Relaxed structures from a DFT study of interstitial H at the metastable form of the coincidence interface of Si-terminated NiSi2(111) with N-terminated TiN(111)

They can include metastable forms and reference structures, such as a clean host or a free molecule. Learned potentials proposed many of the starting structures, and made any amorphous part.

A periodic cell (HN48Ni36Si72Ti36), relaxed in r2SCAN with the first 45 atoms held:
193
Lattice="9.52 3.2978 0 -7.616 6.5957 0 -0.0978 -0.2688 24.8727" pbc="T T T"
Ti 0.23 1.734 19.207
Ti 2.212 3.739 19.192
Ti -0.53 4.455 19.18
Ti 3.134 1.023 19.334
Ti -2.58 2.3 19.33
Ti -3.425 4.989 19.309
Ti -6.394 5.539 19.324
Ti 4.136 5.991 19.331
Ti 1.374 6.605 19.339
Ti 7.956 2.834 19.395
Ti 5.018 3.283 19.395
Ti -1.523 7.114 19.366
N 4.733 1.567 20.428
N 1.815 2.122 20.371
N -0.968 2.896 20.363
N 6.617 3.94 20.432
N 1.079 4.915 20.362
N 0.097 7.712 20.428
N 0.018 0.171 20.532
N 3.673 4.339 20.528
N -1.768 5.422 20.497
N -3.869 3.402 20.581
N -4.79 5.954 20.581
N 2.978 7.175 20.591
Si -5.063 4.414 21.464
Si 0.92 1.249 21.676
Si -1.271 4.122 21.666
Si 2.285 4.577 21.665
Si 6.45 4.294 22.107
Si 0.495 7.688 22.103
Si -3.096 7.839 22.106
Ni -3.22 3.271 22.644
Ni -4.995 6.576 22.648
Ni 2.54 6.683 22.647
Ni 0.652 3.313 22.863
Ni 8.339 3.252 22.881
Ni 4.474 3.402 22.885
Ni -1.339 6.583 22.905
Si -1.232 2.18 23.397
Si 2.574 2.246 23.407
Si 0.606 5.511 23.41
Si 6.363 2.216 23.459
Si -3.17 5.428 23.485
Si 4.391 5.565 23.486
Si 2.633 8.836 23.491
Si -3.108 3.569 0.075
Si -4.942 6.854 0.077
Si 2.65 6.922 0.076
Si 0.742 3.585 0.199
Si 4.516 3.63 0.216
Si 8.407 3.586 0.211
Si -1.192 6.833 0.229
Ni 2.655 2.436 0.928
Ni -1.206 2.496 0.915
Ni 6.45 2.484 0.921
Ni 0.774 5.817 0.928
Ni -3.096 5.736 0.981
Ni 4.519 5.823 0.982
Ni 2.687 9.084 0.978
Si 0.725 1.396 1.681
Si -1.149 4.685 1.672
Si 2.635 4.662 1.682
Si 6.43 4.692 1.685
Si -3.067 7.955 1.699
Si 0.757 7.997 1.7
Si -4.982 4.684 1.763
Si -1.19 2.487 3.239
Si 0.742 5.801 3.249
Si 2.639 2.463 3.252
Si 6.442 2.485 3.257
Si -3.099 5.767 3.282
Si 4.524 5.8 3.283
Si 2.647 9.082 3.279
Ni 0.708 1.398 4.004
Ni -1.158 4.692 3.984
Ni 2.621 4.656 4.003
Ni 6.434 4.681 4.008
Ni -3.072 7.964 4.035
Ni 0.736 7.997 4.036
Ni -4.998 4.688 4.101
Si -3.067 3.586 4.776
Si 0.717 3.578 4.812
Si 4.536 3.579 4.789
Si 8.337 3.596 4.82
Si -5.008 6.9 4.821
Si -1.16 6.879 4.799
Si 2.619 6.854 4.821
Si -1.168 4.693 6.328
Si 0.701 1.392 6.37
Si 2.612 4.65 6.355
Si -5.021 4.693 6.41
Si 6.432 4.686 6.353
Si -3.079 7.987 6.373
Si 0.736 7.986 6.383
Ni -3.072 3.606 7.045
Ni 0.691 3.582 7.114
Ni 4.537 3.585 7.078
Ni 8.322 3.603 7.13
Ni 2.613 6.819 7.117
Ni -5.018 6.922 7.124
Ni -1.149 6.875 7.096
Si -3.09 5.826 7.835
Si 6.426 2.489 7.923
Si 4.549 5.764 7.9
Si 2.604 9.039 7.916
Si -1.189 2.473 8.003
Si 2.624 2.55 7.971
Si 0.706 5.737 8.005
Si -3.067 3.672 9.342
Si 0.612 3.556 9.544
Si 4.581 3.589 9.548
Si 2.553 6.672 9.535
Si -1.207 6.878 9.475
Si -5.042 7.062 9.543
Si 8.29 3.517 9.603
Ni -3.16 5.932 10.07
Ni 0.648 1.359 10.226
Ni 6.422 2.396 10.153
Ni 2.669 2.715 10.24
Ni 4.676 5.763 10.17
Ni 2.529 8.842 10.16
Ni -1.459 2.45 10.293
Ni 0.544 5.7 10.285
Si -4.933 4.688 10.536
Si 4.532 1.533 11.214
Si 6.455 4.339 11.324
Si 0.477 7.818 11.257
H -1.738 3.562 11.406
Si -1.477 5.13 11.376
Si 2.231 3.859 12.192
Si 0.259 1.697 12.283
Si -6.3 5.551 12.308
Si 4.23 6.107 12.288
N 4.697 1.629 12.989
N 0.134 7.735 13.016
N 0.148 0.083 13.12
N 1.801 2.306 13.118
N 6.628 3.932 13.063
N 3.694 4.532 13.053
N -1.837 5.433 13.069
N 3.003 7.217 13.092
N 1.086 4.872 13.152
N -4.88 6.044 13.232
N -0.846 2.642 13.256
N -3.914 3.259 13.259
Ti 6.344 2.165 14.147
Ti -0.257 6.056 14.146
Ti -3.174 6.577 14.135
Ti -2.237 3.789 14.208
Ti -1.356 1.062 14.347
Ti 3.544 2.715 14.321
Ti 0.608 3.36 14.431
Ti 5.407 4.88 14.371
Ti 2.518 5.558 14.44
Ti 1.545 8.27 14.368
Ti 1.643 0.621 14.485
Ti -5.022 4.437 14.493
N -1.562 7.145 15.447
N 5.088 3.259 15.547
N -0.647 4.435 15.527
N -3.435 4.956 15.546
N 3.246 1.096 15.561
N 0.305 1.657 15.613
N -2.554 2.191 15.563
N 7.909 2.744 15.554
N 2.257 3.857 15.582
N -6.352 5.528 15.63
N 4.125 6.047 15.634
N 1.256 6.64 15.562
Ti -1.901 5.512 16.731
Ti 0.012 0.005 16.843
Ti 4.774 1.639 16.79
Ti 1.937 2.211 16.817
Ti -0.959 2.743 16.794
Ti -3.816 3.286 16.829
Ti 6.646 3.835 16.827
Ti 3.824 4.414 16.833
Ti 0.962 4.993 16.788
Ti -4.714 6.055 16.826
Ti 0.029 7.718 16.802
Ti 2.864 7.19 16.858
N 1.583 0.551 18.039
N 0.636 3.316 17.966
N -2.218 3.889 18.014
N 2.567 5.505 18.037
N -0.283 6.102 18.034
N -1.325 1.117 18.054
N 6.355 2.2 18.111
N 3.535 2.702 18.052
N -5.062 4.414 18.08
N 5.394 4.932 18.087
N -3.129 6.603 18.065
N 1.575 8.276 18.09

A periodic cell (HN48Ni36Si72Ti36), relaxed in r2SCAN with the first 45 atoms held:
193
Lattice="9.52 3.2978 0 -7.616 6.5957 0 -0.0978 -0.2688 24.8727" pbc="T T T"
Ti 0.23 1.734 19.207
Ti 2.212 3.739 19.192
Ti -0.53 4.455 19.18
Ti 3.134 1.023 19.334
Ti -2.58 2.3 19.33
Ti -3.425 4.989 19.309
Ti -6.394 5.539 19.324
Ti 4.136 5.991 19.331
Ti 1.374 6.605 19.339
Ti 7.956 2.834 19.395
Ti 5.018 3.283 19.395
Ti -1.523 7.114 19.366
N 4.733 1.567 20.428
N 1.815 2.122 20.371
N -0.968 2.896 20.363
N 6.617 3.94 20.432
N 1.079 4.915 20.362
N 0.097 7.712 20.428
N 0.018 0.171 20.532
N 3.673 4.339 20.528
N -1.768 5.422 20.497
N -3.869 3.402 20.581
N -4.79 5.954 20.581
N 2.978 7.175 20.591
Si -5.063 4.414 21.464
Si 0.92 1.249 21.676
Si -1.271 4.122 21.666
Si 2.285 4.577 21.665
Si 6.45 4.294 22.107
Si 0.495 7.688 22.103
Si -3.096 7.839 22.106
Ni -3.22 3.271 22.644
Ni -4.995 6.576 22.648
Ni 2.54 6.683 22.647
Ni 0.652 3.313 22.863
Ni 8.339 3.252 22.881
Ni 4.474 3.402 22.885
Ni -1.339 6.583 22.905
Si -1.232 2.18 23.397
Si 2.574 2.246 23.407
Si 0.606 5.511 23.41
Si 6.363 2.216 23.459
Si -3.17 5.428 23.485
Si 4.391 5.565 23.486
Si 2.633 8.836 23.491
Si -3.096 3.573 0.077
Si -4.934 6.856 0.08
Si 2.659 6.925 0.08
Si 0.755 3.59 0.202
Si 4.528 3.635 0.218
Si 8.423 3.59 0.215
Si -1.181 6.84 0.232
Ni 2.669 2.438 0.931
Ni -1.191 2.502 0.922
Ni 6.463 2.494 0.927
Ni 0.784 5.822 0.936
Ni -3.084 5.74 0.986
Ni 4.533 5.828 0.986
Ni 2.702 9.083 0.993
Si 0.74 1.399 1.69
Si -1.137 4.69 1.685
Si 2.649 4.667 1.684
Si 6.446 4.701 1.698
Si -3.051 7.96 1.706
Si 0.767 8.003 1.714
Si -4.962 4.686 1.78
Si -1.163 2.496 3.251
Si 2.663 2.466 3.257
Si 6.465 2.498 3.267
Si -3.074 5.772 3.29
Si 0.762 5.807 3.261
Si 4.55 5.805 3.29
Si 2.673 9.08 3.298
Ni 0.736 1.399 4.015
Ni -1.137 4.701 4.005
Ni 2.645 4.659 4.004
Ni 6.462 4.699 4.029
Ni -3.043 7.972 4.042
Ni -4.962 4.686 4.128
Ni 0.751 8.004 4.058
Si -3.032 3.595 4.831
Si 0.742 3.584 4.819
Si 4.564 3.588 4.793
Si 8.363 3.607 4.836
Si -4.974 6.904 4.831
Si -1.141 6.884 4.834
Si 2.642 6.858 4.823
Si 0.733 1.396 6.382
Si -4.974 4.685 6.44
Si -1.137 4.698 6.358
Si 2.642 4.657 6.356
Si 6.471 4.7 6.377
Si -3.046 7.995 6.384
Si 0.749 7.992 6.407
Ni -3.017 3.603 7.131
Ni 0.726 3.583 7.121
Ni 4.573 3.595 7.079
Ni 8.355 3.613 7.149
Ni 2.634 6.821 7.111
Ni -4.978 6.919 7.131
Ni -1.137 6.878 7.153
Si 6.457 2.501 7.939
Si -3.064 5.826 7.9
Si 4.574 5.768 7.906
Si 2.634 9.039 7.912
Si 2.668 2.564 7.959
Si 0.728 5.744 8.005
Si -1.124 2.472 8.076
Si 4.62 3.642 9.547
Si -2.985 3.679 9.464
Si 2.555 6.684 9.517
Si -5.026 7.098 9.504
Si 0.679 3.59 9.56
Si 8.326 3.579 9.625
Si -1.198 6.909 9.574
Ni 0.684 1.385 10.216
Ni 6.463 2.463 10.166
Ni 2.715 2.74 10.226
Ni 4.686 5.811 10.17
Ni -3.156 5.974 10.163
Ni 2.557 8.866 10.162
Ni 0.589 5.735 10.274
Ni -1.333 2.596 10.417
Si -4.96 4.702 10.473
Si 4.568 1.61 11.211
Si 6.509 4.424 11.332
Si -1.39 4.939 11.297
Si 0.502 7.851 11.263
H -3.849 5.439 11.471
Si 2.24 3.846 12.185
Si 0.251 1.706 12.276
Si -6.323 5.556 12.316
Si 4.216 6.096 12.285
N 4.704 1.635 12.983
N -1.811 5.374 12.985
N 0.137 7.74 13.013
N 0.138 0.092 13.118
N 1.796 2.303 13.109
N 6.633 3.947 13.064
N 3.694 4.527 13.053
N 1.088 4.867 13.13
N 2.997 7.218 13.084
N -0.865 2.654 13.235
N -4.897 6.045 13.238
N -3.926 3.259 13.251
Ti 6.348 2.171 14.142
Ti -0.27 6.047 14.109
Ti -3.165 6.576 14.123
Ti -2.24 3.796 14.18
Ti -1.359 1.067 14.348
Ti 3.545 2.711 14.321
Ti 0.603 3.36 14.424
Ti 5.405 4.882 14.371
Ti 2.506 5.556 14.435
Ti 1.541 8.269 14.374
Ti 1.644 0.623 14.482
Ti -5.027 4.436 14.489
N -1.565 7.141 15.428
N 5.086 3.259 15.545
N -0.651 4.437 15.512
N -3.436 4.956 15.535
N 3.248 1.093 15.554
N 0.301 1.661 15.607
N -2.557 2.193 15.56
N 7.907 2.746 15.554
N 2.253 3.857 15.577
N -6.356 5.529 15.629
N 4.119 6.046 15.63
N 1.251 6.637 15.556
Ti -1.903 5.508 16.721
Ti 0.008 0.008 16.84
Ti 4.772 1.638 16.784
Ti 1.935 2.212 16.812
Ti -0.963 2.745 16.791
Ti -3.816 3.288 16.826
Ti 6.644 3.832 16.828
Ti 3.822 4.416 16.831
Ti 0.959 4.994 16.783
Ti -4.716 6.057 16.82
Ti 0.024 7.713 16.793
Ti 2.865 7.19 16.858
N 1.583 0.552 18.037
N 3.534 2.701 18.049
N 0.636 3.317 17.963
N -2.219 3.891 18.012
N 2.565 5.505 18.035
N -0.286 6.101 18.031
N -1.327 1.118 18.053
N 6.353 2.2 18.11
N -5.063 4.415 18.079
N 5.392 4.933 18.085
N -3.129 6.602 18.061
N 1.573 8.275 18.086

A slab (HN48Ni36Si72Ti36), relaxed in r2SCAN with the first 45 atoms held:
193
Lattice="9.52 3.2978 0 -7.616 6.5957 0 0 0 37.06" pbc="T T F"
Ti 0.23 1.734 12.432
Ti 2.212 3.739 12.417
Ti -0.53 4.455 12.404
Ti -3.425 4.989 12.533
Ti -6.394 5.539 12.548
Ti -2.58 2.3 12.554
Ti 7.956 2.834 12.62
Ti 5.018 3.283 12.619
Ti 4.136 5.991 12.556
Ti 1.374 6.605 12.563
Ti -1.523 7.114 12.591
Ti -4.482 7.619 12.559
N 1.815 2.122 13.595
N -0.968 2.896 13.588
N 1.079 4.915 13.586
N 6.617 3.94 13.657
N -1.768 5.422 13.721
N 0.097 7.712 13.653
N -2.883 8.163 13.653
N 0.018 0.171 13.757
N -3.869 3.402 13.806
N 3.673 4.339 13.753
N -4.79 5.954 13.805
N 2.978 7.175 13.816
Si -5.063 4.414 14.689
Si 0.92 1.249 14.901
Si -1.271 4.122 14.89
Si 2.285 4.577 14.89
Si 6.45 4.294 15.331
Si 0.495 7.688 15.328
Si -3.096 7.839 15.33
Ni -3.22 3.271 15.869
Ni -4.995 6.576 15.873
Ni 2.54 6.683 15.871
Ni 0.652 3.313 16.087
Ni 8.339 3.252 16.106
Ni 4.474 3.402 16.109
Ni -1.339 6.583 16.13
Si -1.232 2.18 16.622
Si 2.574 2.246 16.631
Si 0.606 5.511 16.635
Si 6.363 2.216 16.683
Si -3.17 5.428 16.709
Si 4.391 5.565 16.71
Si 2.633 8.836 16.715
H 0.966 4.989 5.436
N 4.767 1.667 6.528
N 1.901 2.207 6.51
N -0.934 2.753 6.51
N -3.795 3.312 6.52
N 6.666 3.854 6.525
N 3.815 4.424 6.526
N 0.962 4.967 6.454
N -1.886 5.526 6.522
N -4.75 6.053 6.515
N 2.871 7.144 6.529
N -0.004 7.702 6.535
N 1.906 9.889 6.518
Ti -1.264 1.094 7.345
Ti 3.496 2.765 7.345
Ti -2.207 3.863 7.333
Ti -5.056 4.413 7.347
Ti -3.179 6.621 7.349
Ti -6.027 7.144 7.336
Ti 6.344 2.219 7.374
Ti 0.632 3.258 7.352
Ti 5.421 4.962 7.355
Ti 2.598 5.523 7.38
Ti -0.353 6.095 7.384
Ti 1.591 8.246 7.356
N 0.316 1.658 8.825
N 2.233 3.856 8.829
N -0.617 4.421 8.826
N -2.55 2.212 8.856
N 7.934 2.768 8.874
N 5.082 3.297 8.874
N -3.481 4.958 8.867
N -6.343 5.509 8.872
N 4.13 6.052 8.869
N 1.287 6.616 8.857
N -1.565 7.159 8.867
N -4.426 7.69 8.854
Ti 0.005 0.016 10.021
Ti 1.919 2.193 9.996
Ti -0.964 2.765 9.992
Ti -3.82 3.309 10.04
Ti 3.821 4.402 10.031
Ti 0.974 4.97 9.983
Ti -1.901 5.509 10.016
Ti -4.75 6.047 10.04
Ti 6.653 3.864 10.072
Ti 2.869 7.173 10.056
Ti 0.028 7.726 10.076
Ti -2.841 8.236 10.066
N 0.641 3.307 11.181
N -2.219 3.877 11.24
N 1.581 0.548 11.25
N 6.355 2.214 11.345
N 3.511 2.707 11.269
N -5.07 4.409 11.298
N 8.21 4.426 11.27
N 5.386 4.946 11.301
N 2.563 5.5 11.252
N -0.269 6.094 11.261
N -3.148 6.599 11.291
N 1.592 8.279 11.302
Si -3.191 3.299 18.177
Si -5.03 6.577 18.18
Si 2.566 6.65 18.179
Si 0.658 3.313 18.302
Si 8.325 3.32 18.314
Si 4.429 3.36 18.317
Si -1.274 6.566 18.33
Ni -1.288 2.23 19.032
Ni 2.569 2.16 19.029
Ni 6.363 2.223 19.014
Ni 0.688 5.545 19.03
Ni -3.178 5.468 19.08
Ni 4.437 5.554 19.083
Ni 2.597 8.811 19.089
Si 0.642 1.123 19.798
Si -1.236 4.42 19.792
Si 2.553 4.392 19.778
Si 6.347 4.425 19.801
Si -3.146 7.686 19.804
Si 0.662 7.727 19.805
Si -5.061 4.417 19.865
Si -1.26 2.223 21.363
Si 2.573 2.18 21.357
Si 6.364 2.226 21.357
Si -3.165 5.497 21.385
Si 0.671 5.53 21.354
Si 4.456 5.532 21.387
Si 2.568 8.808 21.394
Ni 0.643 1.117 22.14
Ni -1.228 4.434 22.12
Ni 2.559 4.376 22.095
Ni 6.359 4.423 22.141
Ni -3.129 7.694 22.141
Ni 0.637 7.729 22.147
Ni -5.065 4.422 22.206
Si -3.136 3.332 22.913
Si 0.65 3.313 22.906
Si 4.465 3.299 22.909
Si 8.26 3.326 22.933
Si -5.051 6.634 22.939
Si 2.537 6.586 22.876
Si -1.242 6.612 22.965
Si 2.556 4.375 24.439
Si 0.652 1.113 24.496
Si -5.068 4.436 24.513
Si -1.245 4.433 24.473
Si 6.374 4.425 24.485
Si -3.124 7.708 24.496
Si 0.632 7.725 24.493
Ni 2.513 6.558 25.146
Ni -3.135 3.35 25.208
Ni 0.645 3.307 25.214
Ni 4.476 3.307 25.214
Ni 8.263 3.332 25.263
Ni -1.237 6.607 25.311
Ni -5.036 6.656 25.255
Si 4.455 5.53 25.924
Si 2.566 8.779 25.921
Si -1.28 2.219 26.057
Si 2.581 2.239 26.083
Si 6.382 2.23 26.091
Si -3.17 5.544 26.118
Si 0.646 5.493 26.097
Si 0.604 3.245 27.499
Si 2.484 6.535 27.532
Si -3.179 3.396 27.587
Si 4.506 3.369 27.598
Si -1.247 6.622 27.721
Si -5.109 6.751 27.742
Si 8.355 3.356 27.773
Ni 4.447 5.603 28.116
Ni 2.622 8.653 28.101
Ni -1.372 2.307 28.322
Ni 6.4 2.251 28.366
Ni 2.629 2.404 28.364
Ni 0.648 5.437 28.424
Ni -3.212 5.573 28.417
Ni 0.652 1.066 28.904
Si -1.348 4.456 29.138
Si -3.151 7.797 29.092
Si 6.264 4.501 29.157
Si 0.724 7.729 29.189
Si -5.061 4.401 29.327
Si 2.695 4.566 29.287
Si 0.679 3.129 29.961
Si 2.489 9.072 30.339
Si 4.51 5.557 30.547

A slab (HN48Ni36Si72Ti36), relaxed in r2SCAN with the first 45 atoms held:
193
Lattice="9.52 3.2978 0 -7.616 6.5957 0 0 0 37.06" pbc="T T F"
Ti 0.23 1.734 12.432
Ti 2.212 3.739 12.417
Ti -0.53 4.455 12.404
Ti -3.425 4.989 12.533
Ti -6.394 5.539 12.548
Ti -2.58 2.3 12.554
Ti 7.956 2.834 12.62
Ti 5.018 3.283 12.619
Ti 4.136 5.991 12.556
Ti 1.374 6.605 12.563
Ti -1.523 7.114 12.591
Ti -4.482 7.619 12.559
N 1.815 2.122 13.595
N -0.968 2.896 13.588
N 1.079 4.915 13.586
N 6.617 3.94 13.657
N -1.768 5.422 13.721
N 0.097 7.712 13.653
N -2.883 8.163 13.653
N 0.018 0.171 13.757
N -3.869 3.402 13.806
N 3.673 4.339 13.753
N -4.79 5.954 13.805
N 2.978 7.175 13.816
Si -5.063 4.414 14.689
Si 0.92 1.249 14.901
Si -1.271 4.122 14.89
Si 2.285 4.577 14.89
Si 6.45 4.294 15.331
Si 0.495 7.688 15.328
Si -3.096 7.839 15.33
Ni -3.22 3.271 15.869
Ni -4.995 6.576 15.873
Ni 2.54 6.683 15.871
Ni 0.652 3.313 16.087
Ni 8.339 3.252 16.106
Ni 4.474 3.402 16.109
Ni -1.339 6.583 16.13
Si -1.232 2.18 16.622
Si 2.574 2.246 16.631
Si 0.606 5.511 16.635
Si 6.363 2.216 16.683
Si -3.17 5.428 16.709
Si 4.391 5.565 16.71
Si 2.633 8.836 16.715
N 0.004 0.007 6.516
N 4.776 1.659 6.526
N 1.918 2.204 6.501
N -0.951 2.757 6.5
N -3.806 3.308 6.519
N 6.666 3.854 6.528
N 3.822 4.407 6.516
N 0.964 4.966 6.5
N -1.897 5.514 6.512
N -4.75 6.053 6.518
N 2.866 7.162 6.52
N 0.007 7.716 6.527
Ti 1.592 0.561 7.322
Ti -1.262 1.108 7.331
Ti 3.501 2.761 7.33
Ti 0.643 3.31 7.298
Ti -2.212 3.861 7.318
Ti -5.069 4.409 7.335
Ti 5.408 4.957 7.342
Ti 2.549 5.506 7.322
Ti -0.311 6.06 7.326
Ti -3.167 6.612 7.337
Ti 1.593 8.252 7.342
Ti 6.355 2.21 7.362
N 0.315 1.655 8.839
N 2.24 3.852 8.838
N -0.625 4.42 8.835
N -2.549 2.211 8.867
N 7.932 2.769 8.886
N 5.084 3.298 8.885
N -3.481 4.96 8.879
N -6.343 5.509 8.883
N 4.133 6.053 8.883
N 1.288 6.622 8.866
N -1.567 7.162 8.881
N -4.426 7.69 8.865
Ti 0.003 0.01 10.014
Ti 1.914 2.192 9.978
Ti -0.959 2.765 9.973
Ti -3.813 3.312 10.034
Ti 3.82 4.407 10.013
Ti 0.976 4.97 9.973
Ti -1.896 5.514 9.998
Ti -4.751 6.046 10.036
Ti 2.873 7.166 10.043
Ti 6.653 3.863 10.066
Ti 0.024 7.722 10.061
Ti -2.845 8.24 10.06
N 1.581 0.55 11.249
N 0.642 3.308 11.178
N -2.215 3.877 11.238
N 2.562 5.499 11.249
N 6.355 2.213 11.345
N 3.509 2.709 11.268
N -5.07 4.408 11.297
N 8.212 4.426 11.269
N 5.385 4.946 11.3
N -0.269 6.092 11.259
N -3.146 6.6 11.29
N 1.592 8.277 11.301
Si -3.191 3.296 18.177
Si -5.029 6.578 18.181
Si 2.567 6.649 18.18
Si 0.656 3.309 18.301
Si 8.32 3.319 18.313
Si 4.429 3.358 18.317
Si -1.272 6.561 18.33
Ni -1.29 2.225 19.035
Ni 2.569 2.164 19.033
Ni 6.362 2.216 19.015
Ni 0.692 5.538 19.027
Ni -3.176 5.462 19.078
Ni 4.439 5.55 19.084
Ni 2.594 8.815 19.079
Si 0.644 1.124 19.799
Si -1.231 4.415 19.79
Si 2.555 4.393 19.789
Si 6.347 4.418 19.802
Si -3.15 7.68 19.802
Si 0.665 7.721 19.796
Si -5.067 4.416 19.853
Si -1.259 2.215 21.368
Si 2.57 2.189 21.364
Si 6.361 2.209 21.359
Si -3.167 5.486 21.38
Si 0.675 5.516 21.353
Si 4.459 5.531 21.39
Si 2.558 8.812 21.384
Ni 0.648 1.123 22.14
Ni -1.222 4.424 22.118
Ni 2.568 4.389 22.117
Ni 6.362 4.404 22.145
Ni -3.142 7.68 22.132
Ni 0.642 7.707 22.127
Ni -5.084 4.428 22.183
Si -3.151 3.33 22.869
Si 0.662 3.315 22.929
Si 4.463 3.281 22.91
Si 8.274 3.3 22.913
Si -1.244 6.606 22.949
Si 2.538 6.595 22.909
Si -5.059 6.625 22.95
Si 0.662 1.115 24.502
Si -5.087 4.438 24.496
Si -1.227 4.423 24.474
Si 2.565 4.382 24.473
Si 6.378 4.402 24.482
Si -3.143 7.689 24.486
Si 0.643 7.691 24.481
Ni -3.162 3.36 25.136
Ni 0.676 3.313 25.25
Ni 4.473 3.271 25.21
Ni 8.289 3.28 25.218
Ni 2.525 6.581 25.206
Ni -5.054 6.635 25.274
Ni -1.247 6.597 25.279
Si -1.276 2.218 25.915
Si 4.475 5.502 25.904
Si 2.574 8.783 26.049
Si 2.567 2.223 26.121
Si -3.169 5.525 26.096
Si 0.646 5.482 26.112
Si -1.229 8.802 26.073
Si -3.175 3.383 27.512
Si 4.489 3.285 27.602
Si 2.566 6.537 27.589
Si 0.625 3.246 27.698
Si 8.376 3.291 27.66
Si -1.232 6.6 27.683
Si -5.098 6.661 27.72
Ni -1.393 2.243 28.093
Ni 4.528 5.489 28.092
Ni 6.418 2.235 28.348
Ni 2.647 8.65 28.303
Ni 2.632 2.279 28.424
Ni -3.149 5.518 28.396
Ni 0.663 5.464 28.407
Ni 0.553 1.123 28.992
Si -3.087 7.728 29.097
Si -1.26 4.312 29.184
Si 2.673 4.494 29.176
Si 4.532 7.572 29.176
Si 0.669 7.655 29.154
Si 6.33 4.435 29.295
H 1.792 1.815 29.743
Si -1.185 2.073 30.418
Si 1.73 9.436 30.37
Si 4.45 5.518 30.506
